Relaxed structures from a DFT study of an adlayer of atomic N on Si-terminated TaSi2(10-12)

They can include metastable forms and reference structures, such as a clean host or a free molecule. Learned potentials proposed many of the starting structures, and made any amorphous part.

A slab (N15Si60Ta27), relaxed in rev-vdW-DF2 with the first 45 atoms held:
102
Lattice="14.3049 0 0 -4.6427 10.6756 0 0 0 22.5" pbc="T T F"
Si 10.787 1.638 6
Si 6.519 2.264 6.038
Si -0.298 5.197 6
Si 9.74 5.822 6.038
Si 2.923 8.755 6
Si -1.344 9.381 6.038
Si 13.721 0.529 6.488
Si 2.636 4.087 6.488
Si 5.857 7.646 6.488
Ta 8.317 0.564 6.88
Si 4.068 1.101 6.86
Ta 11.538 4.123 6.88
Si 7.289 4.66 6.86
Ta 0.454 7.681 6.88
Si 10.509 8.218 6.86
Ta 0.257 3.004 7.31
Ta 3.478 6.563 7.31
Ta 6.698 10.121 7.31
Ta 1.67 0.107 7.74
Ta 4.891 3.665 7.74
Ta 8.112 7.224 7.74
Si 9.069 3.049 7.759
Si -2.015 6.607 7.759
Si 1.205 10.166 7.759
Si 12.182 1.921 8.132
Si 1.098 5.48 8.132
Si 4.319 9.038 8.132
Si 6.761 2.045 8.581
Si 2.493 2.671 8.62
Si 9.981 5.604 8.581
Si 5.714 6.229 8.62
Si -1.103 9.162 8.581
Si 8.935 9.788 8.62
Si 9.695 0.936 9.069
Si -1.389 4.494 9.069
Si 1.831 8.053 9.069
Si 0.042 1.508 9.442
Si 3.263 5.067 9.442
Si 6.483 8.625 9.442
Ta 4.291 0.971 9.461
Ta 7.512 4.53 9.461
Ta 10.733 8.088 9.461
Ta 10.536 3.411 9.891
Ta -0.548 6.97 9.891
Ta 2.672 10.528 9.891
Ta 11.914 0.562 10.325
Si 5.097 3.521 10.316
Ta 0.851 4.048 10.327
Si 8.316 7.025 10.306
Ta 4.071 7.627 10.307
Si -2.776 10.585 10.324
Si 8.197 2.285 10.665
Si 11.357 5.824 10.707
Si 0.299 9.367 10.672
Si 9.239 9.729 11.019
Si 12.744 3.047 11.202
Si 6.031 6.059 11.168
Si 4.893 10.186 11.208
Si 2.793 2.523 11.253
Si 1.669 6.633 11.278
Si 5.736 1.364 11.514
Si 9.023 4.926 11.534
Si -2.143 8.375 11.644
Ta 0.367 1.442 12.013
Ta 3.628 5.074 12.019
Ta 6.839 8.536 12
Si 10.255 1.969 12.129
Si -0.803 5.456 12.105
Si 2.446 9.02 12.15
Ta 3.249 0.195 12.64
Ta 6.657 3.824 12.624
Ta 9.812 7.231 12.557
N 8.925 9.082 12.622
Ta 7.801 0.972 12.871
Si 0.904 4.039 12.943
Si 4.525 7.85 12.928
Si 11.723 0.245 12.971
Ta 11.233 4.244 13.242
Ta -0.113 7.989 13.21
N 1.409 0.102 13.268
Si 7.341 6.457 13.338
N 4.915 3.909 13.367
Si 3.532 3.034 13.71
N 3.93 6.471 13.71
N 0.435 2.665 13.819
N 2.376 4.413 13.827
N -0.03 9.862 13.784
Si 5.028 10.003 13.813
N 7.814 2.619 13.916
N 10.765 6.079 13.932
Si 9.774 9.895 13.925
N 13.132 0.538 14.062
Si 5.419 0.639 14.246
Si 2.284 6.253 14.156
N 3.87 1.5 14.315
Si 13.209 2.254 14.282
Si 8.783 4.002 14.273
N 7.418 5.088 14.312
Si -2.76 7.444 14.622
N 12.051 3.34 14.696
N -1.109 7.418 14.734
N 10.259 8.501 14.748

A slab (N15Si60Ta27), relaxed in rev-vdW-DF2 with the first 45 atoms held:
102
Lattice="14.3049 0 0 -4.6427 10.6756 0 0 0 22.5" pbc="T T F"
Si 10.787 1.638 6
Si 6.519 2.264 6.038
Si -0.298 5.197 6
Si 9.74 5.822 6.038
Si 2.923 8.755 6
Si -1.344 9.381 6.038
Si 13.721 0.529 6.488
Si 2.636 4.087 6.488
Si 5.857 7.646 6.488
Ta 8.317 0.564 6.88
Si 4.068 1.101 6.86
Ta 11.538 4.123 6.88
Si 7.289 4.66 6.86
Ta 0.454 7.681 6.88
Si 10.509 8.218 6.86
Ta 0.257 3.004 7.31
Ta 3.478 6.563 7.31
Ta 6.698 10.121 7.31
Ta 1.67 0.107 7.74
Ta 4.891 3.665 7.74
Ta 8.112 7.224 7.74
Si 9.069 3.049 7.759
Si -2.015 6.607 7.759
Si 1.205 10.166 7.759
Si 12.182 1.921 8.132
Si 1.098 5.48 8.132
Si 4.319 9.038 8.132
Si 6.761 2.045 8.581
Si 2.493 2.671 8.62
Si 9.981 5.604 8.581
Si 5.714 6.229 8.62
Si -1.103 9.162 8.581
Si 8.935 9.788 8.62
Si 9.695 0.936 9.069
Si -1.389 4.494 9.069
Si 1.831 8.053 9.069
Si 0.042 1.508 9.442
Si 3.263 5.067 9.442
Si 6.483 8.625 9.442
Ta 4.291 0.971 9.461
Ta 7.512 4.53 9.461
Ta 10.733 8.088 9.461
Ta 10.536 3.411 9.891
Ta -0.548 6.97 9.891
Ta 2.672 10.528 9.891
Si 5.099 3.475 10.309
Ta 0.85 4.032 10.319
Si 8.307 7.023 10.29
Ta 4.062 7.622 10.329
Si -2.748 10.575 10.304
Ta 11.944 0.551 10.392
Si 11.389 5.86 10.637
Si 8.189 2.259 10.682
Si 0.282 9.377 10.672
Si 9.234 9.599 11.132
Si 2.779 2.484 11.235
Si 12.699 3.06 11.2
Si 6.04 6.086 11.181
Si 4.934 10.207 11.234
Si 1.637 6.588 11.263
Si 8.904 4.886 11.518
Si 5.771 1.404 11.553
Si -2.084 8.435 11.628
Ta 3.567 4.966 11.953
Si -0.815 5.432 12.016
Ta 6.835 8.584 11.963
Ta 0.394 1.323 12.054
Si 2.395 9.01 12.146
Si 10.497 1.965 12.539
Ta 9.798 7.333 12.53
Ta 3.315 0.239 12.615
Ta 6.575 3.836 12.594
Ta 11.001 4.617 12.843
Si 0.767 3.876 12.917
Si 3.947 7.331 12.948
Si 12.452 0.143 13.095
Ta 7.965 0.852 13.149
Ta -0.094 7.952 13.232
N 1.519 0.132 13.352
N 4.795 4.114 13.408
N 8.054 7.53 13.352
N -0.056 2.594 13.729
Si 3.543 3.044 13.737
Si 6.764 6.501 13.695
Si 9.892 9.714 13.665
N 7.764 2.689 13.812
N 2.246 4.326 13.778
Si 5.453 9.54 13.803
N -0.034 9.819 13.829
Si 2.063 6.203 13.917
N 10.836 6.397 13.934
N 5.437 7.71 13.877
N 11.645 1.429 13.973
Si 12.598 2.873 14.047
Si 8.664 4.134 14.228
Si 5.434 0.603 14.286
N 3.933 1.528 14.335
N 7.19 5.056 14.41
N 4.282 10.502 14.466
Si -2.003 5.972 14.684
N 12.149 4.296 14.827
N -0.83 7.125 14.79

A slab (N15Si60Ta27), relaxed in rev-vdW-DF2 with the first 45 atoms held:
102
Lattice="14.3049 0 0 -4.6427 10.6756 0 0 0 22.5" pbc="T T F"
Si 10.787 1.638 6
Si 6.519 2.264 6.038
Si -0.298 5.197 6
Si 9.74 5.822 6.038
Si 2.923 8.755 6
Si -1.344 9.381 6.038
Si 13.721 0.529 6.488
Si 2.636 4.087 6.488
Si 5.857 7.646 6.488
Ta 8.317 0.564 6.88
Si 4.068 1.101 6.86
Ta 11.538 4.123 6.88
Si 7.289 4.66 6.86
Ta 0.454 7.681 6.88
Si 10.509 8.218 6.86
Ta 0.257 3.004 7.31
Ta 3.478 6.563 7.31
Ta 6.698 10.121 7.31
Ta 1.67 0.107 7.74
Ta 4.891 3.665 7.74
Ta 8.112 7.224 7.74
Si 9.069 3.049 7.759
Si -2.015 6.607 7.759
Si 1.205 10.166 7.759
Si 12.182 1.921 8.132
Si 1.098 5.48 8.132
Si 4.319 9.038 8.132
Si 6.761 2.045 8.581
Si 2.493 2.671 8.62
Si 9.981 5.604 8.581
Si 5.714 6.229 8.62
Si -1.103 9.162 8.581
Si 8.935 9.788 8.62
Si 9.695 0.936 9.069
Si -1.389 4.494 9.069
Si 1.831 8.053 9.069
Si 0.042 1.508 9.442
Si 3.263 5.067 9.442
Si 6.483 8.625 9.442
Ta 4.291 0.971 9.461
Ta 7.512 4.53 9.461
Ta 10.733 8.088 9.461
Ta 10.536 3.411 9.891
Ta -0.548 6.97 9.891
Ta 2.672 10.528 9.891
Ta 11.94 0.51 10.333
Si 5.033 3.472 10.275
Ta 4.071 7.642 10.315
Si -2.766 10.6 10.32
Ta 0.833 4.081 10.365
Si 8.389 7.07 10.362
Si 8.191 2.26 10.69
Si 11.425 5.794 10.711
Si 0.311 9.387 10.683
Si 6.031 6.154 11.12
Si 9.244 9.572 11.102
Si 2.721 2.466 11.198
Si 1.675 6.617 11.189
Si 12.76 3.023 11.252
Si 4.884 10.156 11.255
Si 5.768 1.372 11.522
Si 9.007 4.925 11.579
Si -2.169 8.368 11.559
Ta 6.889 8.568 11.942
Ta 0.362 1.378 12.003
Ta 3.661 5.028 12.077
Si 10.245 1.992 12.17
Si -0.802 5.531 12.192
Si 2.398 9.22 12.173
Ta 6.562 3.705 12.351
Ta 3.349 0.19 12.655
N 8.894 8.903 12.783
Si 11.851 0.34 12.927
N 5.672 5.482 12.896
Si 3.972 7.594 12.925
Ta -0.054 8.046 12.897
Si 1.121 4.114 13
Si 4.222 2.732 13.135
Ta 7.951 0.914 13.232
N 1.517 0.063 13.254
Ta 11.271 4.264 13.275
Ta 9.406 7.002 13.452
Si 6.692 6.667 13.66
N 0.636 2.701 13.788
Si 1.976 6.651 13.826
N 7.492 2.888 13.928
N 2.329 4.957 13.871
N 5.479 8.033 13.89
N -0.081 9.731 13.93
Si 5.406 9.827 13.875
Si 9.868 9.877 13.885
N 13.308 0.609 13.951
Si 8.675 4.201 14.058
N 11.062 6.101 14.086
Si -0.924 2.34 14.216
Si 5.49 0.461 14.339
N 4.071 1.505 14.286
Si -2.348 7.585 14.338
N 8.036 5.9 14.495
N 8.886 0.063 14.659
N 12.156 3.341 14.675
N 10.443 8.448 14.678

A slab (N15Si60Ta27), relaxed in rev-vdW-DF2 with the first 45 atoms held:
102
Lattice="14.3049 0 0 -4.6427 10.6756 0 0 0 22.5" pbc="T T F"
Si 10.787 1.638 6
Si 6.519 2.264 6.038
Si -0.298 5.197 6
Si 9.74 5.822 6.038
Si 2.923 8.755 6
Si -1.344 9.381 6.038
Si 13.721 0.529 6.488
Si 2.636 4.087 6.488
Si 5.857 7.646 6.488
Ta 8.317 0.564 6.88
Si 4.068 1.101 6.86
Ta 11.538 4.123 6.88
Si 7.289 4.66 6.86
Ta 0.454 7.681 6.88
Si 10.509 8.218 6.86
Ta 0.257 3.004 7.31
Ta 3.478 6.563 7.31
Ta 6.698 10.121 7.31
Ta 1.67 0.107 7.74
Ta 4.891 3.665 7.74
Ta 8.112 7.224 7.74
Si 9.069 3.049 7.759
Si -2.015 6.607 7.759
Si 1.205 10.166 7.759
Si 12.182 1.921 8.132
Si 1.098 5.48 8.132
Si 4.319 9.038 8.132
Si 6.761 2.045 8.581
Si 2.493 2.671 8.62
Si 9.981 5.604 8.581
Si 5.714 6.229 8.62
Si -1.103 9.162 8.581
Si 8.935 9.788 8.62
Si 9.695 0.936 9.069
Si -1.389 4.494 9.069
Si 1.831 8.053 9.069
Si 0.042 1.508 9.442
Si 3.263 5.067 9.442
Si 6.483 8.625 9.442
Ta 4.291 0.971 9.461
Ta 7.512 4.53 9.461
Ta 10.733 8.088 9.461
Ta 10.536 3.411 9.891
Ta -0.548 6.97 9.891
Ta 2.672 10.528 9.891
Ta 11.902 0.545 10.288
Si 5.1 3.502 10.31
Ta 0.847 4.057 10.327
Si 8.342 7.027 10.319
Ta 4.069 7.622 10.312
Si -2.789 10.591 10.335
Si 8.167 2.294 10.671
Si 11.373 5.815 10.677
Si 0.322 9.363 10.67
Si 9.236 9.748 11.003
Si 12.719 3.036 11.198
Si 6.047 6.05 11.175
Si 1.699 6.591 11.223
Si 4.888 10.181 11.193
Si 2.782 2.534 11.255
Si 5.715 1.332 11.538
Si 9.037 4.932 11.598
Si -2.077 8.454 11.577
Ta 3.674 5.039 11.998
Ta 6.83 8.521 11.988
Ta 0.314 1.497 12.065
Si 10.256 1.904 12.058
Si -0.849 5.53 12.178
Si 2.466 9.06 12.157
Ta 6.652 3.8 12.628
Ta 9.882 7.293 12.604
N 8.891 9.097 12.599
Ta 3.229 0.221 12.658
Si 11.694 0.225 12.914
Ta 7.802 0.96 12.873
Si 0.884 4.067 12.934
Si 4.522 7.836 12.924
Ta 0.198 7.896 13.207
N 1.393 0.185 13.311
N 4.894 3.862 13.325
Ta 11.02 4.328 13.268
Si 7.439 6.412 13.33
Si 3.534 2.95 13.681
N 0.281 2.779 13.84
N 2.382 4.367 13.845
N 11.178 6.225 13.772
N 4.014 6.445 13.754
N -0.131 9.779 13.774
Si 5.017 9.98 13.816
N 13.111 0.656 13.879
Si 12.919 2.474 13.936
Si 9.738 9.958 13.879
N 7.654 2.567 14.012
Si 5.413 0.521 14.245
Si 2.437 6.102 14.154
N 3.905 1.457 14.363
N 7.341 5.086 14.376
Si -2.428 7.67 14.463
N 10.311 8.453 14.517
Si 8.495 3.879 14.638
N 1.17 7.051 14.615
N 10.118 3.862 14.881

A slab (N17Si60Ta27), relaxed in rev-vdW-DF2 with the first 45 atoms held:
104
Lattice="14.3049 0 0 -4.6427 10.6756 0 0 0 22.5" pbc="T T F"
Si 10.787 1.638 6
Si 6.519 2.264 6.038
Si -0.298 5.197 6
Si 9.74 5.822 6.038
Si 2.923 8.755 6
Si -1.344 9.381 6.038
Si 13.721 0.529 6.488
Si 2.636 4.087 6.488
Si 5.857 7.646 6.488
Ta 8.317 0.564 6.88
Si 4.068 1.101 6.86
Ta 11.538 4.123 6.88
Si 7.289 4.66 6.86
Ta 0.454 7.681 6.88
Si 10.509 8.218 6.86
Ta 0.257 3.004 7.31
Ta 3.478 6.563 7.31
Ta 6.698 10.121 7.31
Ta 1.67 0.107 7.74
Ta 4.891 3.665 7.74
Ta 8.112 7.224 7.74
Si 9.069 3.049 7.759
Si -2.015 6.607 7.759
Si 1.205 10.166 7.759
Si 12.182 1.921 8.132
Si 1.098 5.48 8.132
Si 4.319 9.038 8.132
Si 6.761 2.045 8.581
Si 2.493 2.671 8.62
Si 9.981 5.604 8.581
Si 5.714 6.229 8.62
Si -1.103 9.162 8.581
Si 8.935 9.788 8.62
Si 9.695 0.936 9.069
Si -1.389 4.494 9.069
Si 1.831 8.053 9.069
Si 0.042 1.508 9.442
Si 3.263 5.067 9.442
Si 6.483 8.625 9.442
Ta 4.291 0.971 9.461
Ta 7.512 4.53 9.461
Ta 10.733 8.088 9.461
Ta 10.536 3.411 9.891
Ta -0.548 6.97 9.891
Ta 2.672 10.528 9.891
Ta 11.921 0.548 10.317
Si 5.081 3.494 10.321
Ta 0.845 4.054 10.329
Si 8.337 7.043 10.307
Ta 4.078 7.648 10.346
Si -2.774 10.592 10.32
Si 8.161 2.249 10.675
Si 11.379 5.816 10.702
Si 0.294 9.373 10.688
Si 9.263 9.73 11.007
Si 12.734 3.036 11.195
Si 6.008 6.073 11.192
Si 1.69 6.617 11.232
Si 4.89 10.188 11.231
Si 2.798 2.518 11.257
Si 9.033 4.947 11.546
Si 5.745 1.368 11.56
Si -2.108 8.413 11.609
Ta 0.369 1.444 12.027
Ta 3.629 5.024 12.012
Ta 6.904 8.566 11.973
Si 10.223 1.992 12.11
Si -0.837 5.542 12.148
Si 2.416 9.037 12.132
Ta 3.269 0.194 12.616
Ta 6.592 3.837 12.601
Ta 9.872 7.285 12.603
N 8.909 9.109 12.625
Si 11.827 0.384 12.902
Si 0.872 4.037 12.905
Si 4.392 7.801 12.985
Ta 7.883 0.855 13.19
Si 7.489 6.377 13.203
Ta 0.127 7.925 13.238
N 1.434 0.132 13.27
Ta 11.237 4.262 13.262
N 4.873 3.904 13.4
Si 3.514 2.98 13.713
N 0.422 2.686 13.807
N 3.875 6.406 13.752
N -0.142 9.784 13.839
N 7.718 2.69 13.866
N 2.329 4.356 13.857
N 10.953 6.114 13.897
N 5.708 8.427 13.891
Si 9.807 9.915 13.903
Si 5.451 10.099 14.016
N 13.198 0.57 14.055
Si 2.326 6.07 14.193
Si 5.347 0.568 14.326
Si 13.221 2.276 14.323
Si 8.74 4.018 14.27
N 7.39 5.128 14.317
N 3.828 1.467 14.365
Si -2.488 7.537 14.499
N 1.062 7.02 14.642
N 10.325 8.431 14.563
N 8.786 0.172 14.717
N 12.045 3.345 14.722

A slab (N17Si60Ta27), relaxed in rev-vdW-DF2 with the first 45 atoms held:
104
Lattice="14.3049 0 0 -4.6427 10.6756 0 0 0 22.5" pbc="T T F"
Si 10.787 1.638 6
Si 6.519 2.264 6.038
Si -0.298 5.197 6
Si 9.74 5.822 6.038
Si 2.923 8.755 6
Si -1.344 9.381 6.038
Si 13.721 0.529 6.488
Si 2.636 4.087 6.488
Si 5.857 7.646 6.488
Ta 8.317 0.564 6.88
Si 4.068 1.101 6.86
Ta 11.538 4.123 6.88
Si 7.289 4.66 6.86
Ta 0.454 7.681 6.88
Si 10.509 8.218 6.86
Ta 0.257 3.004 7.31
Ta 3.478 6.563 7.31
Ta 6.698 10.121 7.31
Ta 1.67 0.107 7.74
Ta 4.891 3.665 7.74
Ta 8.112 7.224 7.74
Si 9.069 3.049 7.759
Si -2.015 6.607 7.759
Si 1.205 10.166 7.759
Si 12.182 1.921 8.132
Si 1.098 5.48 8.132
Si 4.319 9.038 8.132
Si 6.761 2.045 8.581
Si 2.493 2.671 8.62
Si 9.981 5.604 8.581
Si 5.714 6.229 8.62
Si -1.103 9.162 8.581
Si 8.935 9.788 8.62
Si 9.695 0.936 9.069
Si -1.389 4.494 9.069
Si 1.831 8.053 9.069
Si 0.042 1.508 9.442
Si 3.263 5.067 9.442
Si 6.483 8.625 9.442
Ta 4.291 0.971 9.461
Ta 7.512 4.53 9.461
Ta 10.733 8.088 9.461
Ta 10.536 3.411 9.891
Ta -0.548 6.97 9.891
Ta 2.672 10.528 9.891
Si 5.095 3.488 10.293
Ta 0.84 4.006 10.317
Si 8.299 7.063 10.306
Si -2.761 10.555 10.315
Ta 11.925 0.518 10.358
Ta 4.076 7.635 10.362
Si 8.163 2.294 10.642
Si 11.404 5.868 10.614
Si 0.325 9.371 10.68
Si 1.695 6.492 11.128
Si 9.193 9.583 11.144
Si 2.698 2.393 11.23
Si 12.696 3.026 11.209
Si 5.988 6.073 11.211
Si 4.941 10.213 11.171
Si 5.726 1.403 11.543
Si 8.906 4.95 11.498
Si -2.027 8.417 11.615
Ta 3.581 4.851 11.99
Si -0.774 5.411 11.991
Ta 6.762 8.552 11.96
Si 2.694 9.105 12.137
Ta 0.362 1.203 12.266
Si 10.298 2.017 12.342
Ta 6.57 3.838 12.548
Ta 3.408 0.143 12.584
Ta 9.814 7.349 12.55
Ta 11.011 4.702 12.826
Ta 7.801 1.044 12.93
Si 0.812 3.841 12.954
Si 3.67 7.126 13.13
Ta 0.409 8.039 13.127
N 1.634 0.065 13.38
N 4.795 3.98 13.398
N 8.04 7.592 13.41
N 3.803 9.905 13.5
Si 7.246 10.622 13.522
N -0.165 2.623 13.697
Si 6.727 6.548 13.69
Si 10.062 9.59 13.72
N 11.291 1.555 13.816
N 7.871 2.76 13.796
N 2.253 4.145 13.812
N 11.166 6.552 13.825
N 5.312 7.61 13.836
N 0.126 9.797 13.83
Si 3.51 2.992 13.875
N 13.487 0.041 14.012
Si 12.472 2.849 13.977
N 2.189 7.365 14.104
Si 8.675 4.265 14.155
Si 5.454 0.647 14.353
N 3.906 1.444 14.354
N 7.146 5.079 14.361
Si 5.205 9.322 14.419
Si -1.691 5.879 14.467
N -0.247 6.72 14.696
N 12.113 4.286 14.796
Si 1.403 6.366 15.332

A slab (N17Si60Ta27), relaxed in rev-vdW-DF2 with the first 45 atoms held:
104
Lattice="14.3049 0 0 -4.6427 10.6756 0 0 0 22.5" pbc="T T F"
Si 10.787 1.638 6
Si 6.519 2.264 6.038
Si -0.298 5.197 6
Si 9.74 5.822 6.038
Si 2.923 8.755 6
Si -1.344 9.381 6.038
Si 13.721 0.529 6.488
Si 2.636 4.087 6.488
Si 5.857 7.646 6.488
Ta 8.317 0.564 6.88
Si 4.068 1.101 6.86
Ta 11.538 4.123 6.88
Si 7.289 4.66 6.86
Ta 0.454 7.681 6.88
Si 10.509 8.218 6.86
Ta 0.257 3.004 7.31
Ta 3.478 6.563 7.31
Ta 6.698 10.121 7.31
Ta 1.67 0.107 7.74
Ta 4.891 3.665 7.74
Ta 8.112 7.224 7.74
Si 9.069 3.049 7.759
Si -2.015 6.607 7.759
Si 1.205 10.166 7.759
Si 12.182 1.921 8.132
Si 1.098 5.48 8.132
Si 4.319 9.038 8.132
Si 6.761 2.045 8.581
Si 2.493 2.671 8.62
Si 9.981 5.604 8.581
Si 5.714 6.229 8.62
Si -1.103 9.162 8.581
Si 8.935 9.788 8.62
Si 9.695 0.936 9.069
Si -1.389 4.494 9.069
Si 1.831 8.053 9.069
Si 0.042 1.508 9.442
Si 3.263 5.067 9.442
Si 6.483 8.625 9.442
Ta 4.291 0.971 9.461
Ta 7.512 4.53 9.461
Ta 10.733 8.088 9.461
Ta 10.536 3.411 9.891
Ta -0.548 6.97 9.891
Ta 2.672 10.528 9.891
Si 5.059 3.502 10.331
Ta 0.867 4.033 10.323
Si 8.306 7.022 10.314
Ta 4.057 7.627 10.35
Si -2.738 10.55 10.316
Ta 11.925 0.514 10.391
Si 8.104 2.269 10.652
Si 11.369 5.829 10.659
Si 0.331 9.406 10.66
Si 12.76 3.043 11.116
Si 1.662 6.587 11.133
Si 9.239 9.583 11.136
Si 6.006 6.111 11.206
Si 4.892 10.106 11.208
Si 2.773 2.439 11.308
Si 5.711 1.431 11.614
Si 8.903 4.918 11.565
Si -2.068 8.386 11.637
Si -0.828 5.392 11.927
Ta 3.526 4.99 12.038
Ta 6.826 8.557 11.956
Si 10.233 1.93 12.05
Si 2.447 9.139 12.054
Ta 0.436 1.223 12.227
Ta 3.456 0.096 12.603
Ta 6.508 3.897 12.613
Ta 9.848 7.315 12.554
Si 0.923 3.969 12.889
Ta 11.028 4.492 12.915
Ta 0.23 8.066 12.996
Si 11.998 0.395 13.056
Si 3.737 7.365 13.142
Ta 8.01 0.826 13.159
N 1.658 0.072 13.388
Si 4.1 2.744 13.355
N 8.056 7.641 13.405
N 4.76 4.287 13.556
N 11.373 1.991 13.655
N 0.05 2.705 13.653
N 11.224 6.476 13.74
Si 6.757 6.595 13.733
Si 9.998 9.665 13.671
N 7.726 2.712 13.772
Si 5.407 9.586 13.809
N 13.468 0.238 13.878
N 2.042 4.758 13.88
N 5.383 7.78 13.874
N 0.051 9.725 13.91
Si 12.775 2.834 14.225
Si 8.645 4.15 14.204
Si -1.521 5.882 14.245
N 2.343 7.626 14.213
Si 5.562 0.494 14.32
N 4.094 1.445 14.396
N 7.204 5.119 14.369
Si 1.508 6.208 14.534
N 4.32 10.605 14.544
N -0.119 6.698 14.73
N 12.271 4.334 14.77

A slab (N17Si60Ta27), relaxed in rev-vdW-DF2 with the first 45 atoms held:
104
Lattice="14.3049 0 0 -4.6427 10.6756 0 0 0 22.5" pbc="T T F"
Si 10.787 1.638 6
Si 6.519 2.264 6.038
Si -0.298 5.197 6
Si 9.74 5.822 6.038
Si 2.923 8.755 6
Si -1.344 9.381 6.038
Si 13.721 0.529 6.488
Si 2.636 4.087 6.488
Si 5.857 7.646 6.488
Ta 8.317 0.564 6.88
Si 4.068 1.101 6.86
Ta 11.538 4.123 6.88
Si 7.289 4.66 6.86
Ta 0.454 7.681 6.88
Si 10.509 8.218 6.86
Ta 0.257 3.004 7.31
Ta 3.478 6.563 7.31
Ta 6.698 10.121 7.31
Ta 1.67 0.107 7.74
Ta 4.891 3.665 7.74
Ta 8.112 7.224 7.74
Si 9.069 3.049 7.759
Si -2.015 6.607 7.759
Si 1.205 10.166 7.759
Si 12.182 1.921 8.132
Si 1.098 5.48 8.132
Si 4.319 9.038 8.132
Si 6.761 2.045 8.581
Si 2.493 2.671 8.62
Si 9.981 5.604 8.581
Si 5.714 6.229 8.62
Si -1.103 9.162 8.581
Si 8.935 9.788 8.62
Si 9.695 0.936 9.069
Si -1.389 4.494 9.069
Si 1.831 8.053 9.069
Si 0.042 1.508 9.442
Si 3.263 5.067 9.442
Si 6.483 8.625 9.442
Ta 4.291 0.971 9.461
Ta 7.512 4.53 9.461
Ta 10.733 8.088 9.461
Ta 10.536 3.411 9.891
Ta -0.548 6.97 9.891
Ta 2.672 10.528 9.891
Ta 11.929 0.541 10.331
Si 5.077 3.508 10.322
Ta 0.846 4.048 10.312
Si 8.306 7.032 10.276
Ta 4.074 7.643 10.331
Si -2.768 10.597 10.313
Si 8.184 2.248 10.677
Si 11.382 5.818 10.698
Si 0.294 9.382 10.67
Si 9.267 9.715 11.057
Si 2.794 2.527 11.245
Si 12.733 3.054 11.204
Si 5.991 6.084 11.186
Si 4.894 10.169 11.234
Si 1.65 6.643 11.255
Si 5.777 1.407 11.535
Si 9.005 4.917 11.519
Si -2.134 8.406 11.64
Ta 0.368 1.432 12.034
Ta 3.589 5.073 12.033
Ta 6.95 8.551 11.986
Si 10.262 2.025 12.146
Si -0.818 5.488 12.111
Si 2.418 9.023 12.142
Ta 9.821 7.221 12.428
Ta 3.276 0.212 12.602
Ta 6.585 3.848 12.593
N 8.973 9.071 12.711
Si 11.846 0.357 12.912
Si 0.879 4.042 12.896
Si 4.388 7.804 12.974
N 1.441 0.11 13.235
Ta 7.915 0.862 13.179
Si 7.448 6.356 13.189
Ta -0.135 7.982 13.244
Ta 11.203 4.326 13.257
N 4.869 3.964 13.401
Si 3.505 3.057 13.741
N 3.763 6.45 13.725
N 0.416 2.696 13.795
N 2.317 4.399 13.818
N -0.018 9.87 13.774
N 7.722 2.699 13.855
N 10.694 6.198 13.926
N 5.712 8.405 13.885
N 13.222 0.583 14.046
Si 9.849 9.916 14.01
Si 5.461 10.08 14.019
Si 2.131 6.225 14.131
Si 5.384 0.671 14.252
N 3.839 1.517 14.325
Si 13.213 2.292 14.312
Si 8.728 4.035 14.269
N 7.377 5.138 14.334
N 8.805 0.178 14.713
N 12.038 3.38 14.682
N -1.178 7.422 14.715
Si -2.835 7.569 14.659
N 10.393 8.753 15.071
